Relaxed structures: R-3m NaYS2(10-14) on Fm-3m CaS(100)

1 cell of NaYS2(10-14) on 2 of CaS(100), with [1-210] along [011]; the film is strained by +1.5% and +0.6% in the plane and −0.2% along its normal. The learned potential PET-MAD placed the film on the substrate, for up to three pairs of terminations. DFT then relaxed up to 6 Å on each side of the interface, with the rest of the substrate held and the rest of the film rigid, and the same atoms of each slab alone.

The interface (14 Ca, 7 Na, 28 S and 7 Y atoms), relaxed in r2SCAN+rVV10:
56
Lattice="4.0193 0 0 0 8.0386 0 0 0 50.4" pbc="T T F"
S 2.013 2.008 6.807
S 2.013 6.027 6.807
Ca 0.003 4.017 6.888
Ca 0.003 8.036 6.888
Ca 2.012 2.009 9.647
Ca 2.012 6.028 9.647
S 0.001 -0.001 9.681
S 0.001 4.019 9.681
Ca 0 0 12.504
S 2.01 2.01 12.504
Ca 0 4.019 12.504
S 2.01 6.029 12.504
S 0 0 15.346
Ca 2.01 2.01 15.346
S 0 4.019 15.346
Ca 2.01 6.029 15.346
Ca 0 0 18.188
S 2.01 2.01 18.188
Ca 0 4.019 18.188
S 2.01 6.029 18.188
Ca 2.008 2.009 21.023
S 4.018 4.032 21.019
Ca 2.009 6.03 21.027
S 4.018 8.028 21.024
S 2.009 2.004 23.818
Ca 4.017 0.054 23.864
Ca 4.018 3.965 23.858
S 2.008 6.041 23.9
S 4.018 4.137 26.646
Na 2.008 2.052 26.673
Y 2.006 5.951 26.677
S 4.016 7.893 26.71
S 2.008 6.115 29.398
S 2.006 1.831 29.526
Na 4.01 3.975 29.469
Y 4.016 7.994 29.462
S 4.017 0.029 32.194
Y 2.006 1.911 32.257
S 4.015 3.795 32.323
Na 2.006 5.93 32.259
S 2.007 2.001 34.999
Y 4.016 3.883 35.062
S 2.005 5.767 35.128
Na 4.016 7.902 35.064
S 4.017 3.973 37.804
Na 2.006 1.836 37.869
Y 2.006 5.855 37.867
S 4.015 7.739 37.934
S 2.006 5.926 40.605
S 2.005 1.668 40.686
Na 4.015 3.814 40.698
Y 4.017 7.794 40.69
Y 2.008 1.853 43.319
S 4.017 7.969 43.414
Na 2.01 5.738 43.485
S 4.018 3.611 43.593

The strained slab of R-3m NaYS2(10-14) alone (7 Na, 14 S and 7 Y atoms), relaxed in r2SCAN+rVV10:
28
Lattice="4.0193 0 0 0 8.0386 0 0 0 30.24" pbc="T T F"
S 4.017 4.152 6.592
Na 2.011 2.043 6.697
S 4.015 7.831 6.766
Y 2.005 5.914 6.863
Na 4.015 3.952 9.483
S 2.005 6.101 9.496
Y 4.013 8.013 9.488
S 2.004 1.84 9.573
S 4.017 0.029 12.249
Y 2.006 1.911 12.312
Na 2.006 5.93 12.313
S 4.015 3.795 12.378
S 2.007 2.001 15.054
Y 4.016 3.883 15.117
Na 4.016 7.902 15.118
S 2.005 5.767 15.183
Na 2.006 1.836 17.923
S 4.017 3.973 17.859
Y 2.006 5.855 17.922
S 4.015 7.739 17.988
S 2.005 1.668 20.741
S 2.006 5.926 20.66
Y 4.017 7.794 20.745
Na 4.015 3.814 20.753
Y 2.008 1.853 23.374
Na 2.01 5.738 23.54
S 4.017 7.969 23.468
S 4.018 3.611 23.648
